Relaxed surfaces of Ga3O4F (P-3)

Miller indices refer to the conventional cell with roughly a = 5.0 Å, c = 22.3 Å. A slab's termination, or an adsorbate's site, needn't be the most stable one. Unless it was free, the lattice is the bulk crystal's, which may come from another functional.

A (0001) slab (6 F, 18 Ga and 24 O atoms), relaxed in r2SCAN+rVV10:
48
Lattice="4.9944 0 0 -2.4972 4.3252 0 0 0 33.8579" pbc="T T F"
F -0.642 1.361 6.986
F 1.639 3.088 6.986
F -0.997 4.201 6.986
Ga 0 2.883 7.823
Ga 0 0 8.233
O 0.756 1.551 9.135
O -1.531 2.895 9.135
O 0.776 4.204 9.135
Ga 2.497 1.442 9.927
Ga 0 2.883 10.578
O 1.741 0.131 11.363
O 4.01 1.442 11.363
O 1.74 2.752 11.363
Ga 0 0 12.173
Ga 2.497 1.442 12.772
O 3.479 0 13.588
O 0.758 1.313 13.588
O -1.739 3.013 13.588
Ga 0 2.883 14.403
Ga 0 0 15
O -0.758 1.571 15.815
O 1.516 2.884 15.815
O -0.758 4.196 15.815
Ga 2.497 1.442 16.629
Ga 0 2.883 17.229
O 3.255 0.129 18.043
O 0.982 1.442 18.043
O 3.255 2.754 18.043
Ga 0 0 18.858
Ga 2.497 1.442 19.454
O 1.516 0 20.27
O -0.758 1.312 20.27
O 1.74 3.012 20.27
Ga 0 2.883 21.086
Ga 0 0 21.685
O 0.757 1.573 22.495
O -1.513 2.883 22.495
O 0.756 4.194 22.495
Ga 2.497 1.442 23.28
Ga 0 2.883 23.931
O 1.721 0.121 24.723
O 4.029 1.43 24.723
O 1.741 2.774 24.723
Ga 0 0 25.625
Ga 2.497 1.442 26.035
F 3.494 0.124 26.872
F 0.858 1.237 26.872
F 3.139 2.964 26.872

A (0001) slab (12 F, 36 Ga and 48 O atoms), relaxed in r2SCAN+rVV10 with the first 50 atoms held:
96
Lattice="4.9944 0 0 -2.4972 4.3252 0 0 0 56.1937" pbc="T T F"
Ga 2.497 1.442 16.63
Ga 0 2.883 17.228
O 3.255 0.13 18.046
O 0.982 1.442 18.046
O 3.254 2.754 18.046
Ga 0 0 18.865
Ga 2.497 1.442 19.46
O 1.515 0.001 20.28
O 4.236 1.312 20.28
O 1.74 3.013 20.28
Ga 0 2.883 21.099
Ga 0 0 21.697
O 0.756 1.574 22.511
O -1.512 2.883 22.511
O 0.756 4.193 22.511
Ga 2.497 1.442 23.299
Ga 0 2.883 23.95
O 1.721 0.124 24.743
O 4.027 1.429 24.743
O 1.744 2.773 24.743
Ga 0 0 25.643
Ga 2.497 1.442 26.064
F 3.482 0.101 26.888
F 0.843 1.259 26.888
F 3.166 2.965 26.888
F -0.669 1.36 29.306
F 1.654 3.066 29.306
F -0.985 4.224 29.306
Ga 0 2.883 30.13
Ga 0 0 30.551
O 0.753 1.553 31.45
O -1.529 2.897 31.45
O 0.776 4.201 31.45
Ga 2.497 1.442 32.244
Ga 0 2.883 32.895
O 1.741 0.132 33.683
O 4.009 1.442 33.683
O 1.741 2.751 33.683
Ga 0 0 34.497
Ga 2.497 1.442 35.095
O 0.757 1.312 35.914
O -1.739 3.014 35.914
O 0.982 4.325 35.914
Ga 0 2.883 36.733
Ga 0 0 37.329
O -0.757 1.572 38.148
O 1.515 2.884 38.148
O -0.757 4.195 38.148
Ga 2.497 1.442 38.965
Ga 0 2.883 39.564
F -0.642 1.361 6.986
F 1.639 3.088 6.986
F -0.997 4.201 6.986
Ga 0 2.883 7.823
Ga 0 0 8.233
O 0.756 1.551 9.135
O -1.531 2.895 9.135
O 0.776 4.204 9.135
Ga 2.497 1.442 9.927
Ga 0 2.883 10.578
O 1.741 0.131 11.363
O 4.01 1.442 11.363
O 1.74 2.752 11.363
Ga 0 0 12.173
Ga 2.497 1.442 12.772
O 3.479 0 13.588
O 0.758 1.313 13.588
O -1.739 3.013 13.588
Ga 0 2.883 14.403
Ga 0 0 15
O -0.758 1.571 15.815
O 1.516 2.884 15.815
O -0.758 4.196 15.815
O 3.255 0.129 40.378
O 0.982 1.442 40.378
O 3.255 2.754 40.378
Ga 0 0 41.194
Ga 2.497 1.442 41.79
O 1.516 0 42.606
O -0.758 1.312 42.606
O 1.74 3.012 42.606
Ga 0 2.883 43.422
Ga 0 0 44.02
O 0.757 1.573 44.831
O -1.513 2.883 44.831
O 0.756 4.194 44.831
Ga 2.497 1.442 45.616
Ga 0 2.883 46.267
O 1.721 0.121 47.059
O 4.029 1.43 47.059
O 1.741 2.774 47.059
Ga 0 0 47.961
Ga 2.497 1.442 48.371
F 3.494 0.124 49.208
F 0.858 1.237 49.208
F 3.139 2.964 49.208
